Relaxed surfaces of Ba7Bi3O2 (I4/mmm)

Miller indices refer to the conventional cell with roughly a = 5.4 Å, c = 29.9 Å. A slab's termination, or an adsorbate's site, needn't be the most stable one. Unless it was free, the lattice is the bulk crystal's, which may come from another functional.

A (001) slab (Ba7Bi3O2), relaxed in RPBE with the first 3 atoms held:
12
Lattice="5.4123 0 0 0 5.4123 0 0 0 28.6565" pbc="T T F"
Bi 2.706 2.706 13.461
Ba 0 0 14.285
Ba 2.706 2.706 17.062
Ba 0 0 7.666
Bi 2.706 2.706 8.134
O 0 0 10.236
Ba 2.706 0 10.652
Ba 0 2.706 10.652
Bi 0 0 17.79
O 2.706 2.706 19.837
Ba 2.706 0 20.249
Ba 0 2.706 20.249

A (001) slab with N added as an adsorbate (Ba7Bi3NO2), relaxed in RPBE with the first 8 atoms held:
13
Lattice="5.4123 0 0 0 5.4123 0 0 0 28.6565" pbc="T T F"
Ba 0 0 6.416
Bi 2.706 2.706 6.884
O 0 0 8.986
Ba 2.706 0 9.402
Ba 0 2.706 9.402
Bi 2.706 2.706 12.211
Ba 0 0 13.035
Ba 2.706 2.706 15.812
Bi 0 5.411 16.467
O 2.706 2.706 18.387
N 0 5.409 18.726
Ba 0 2.703 18.933
Ba 2.706 5.409 18.933
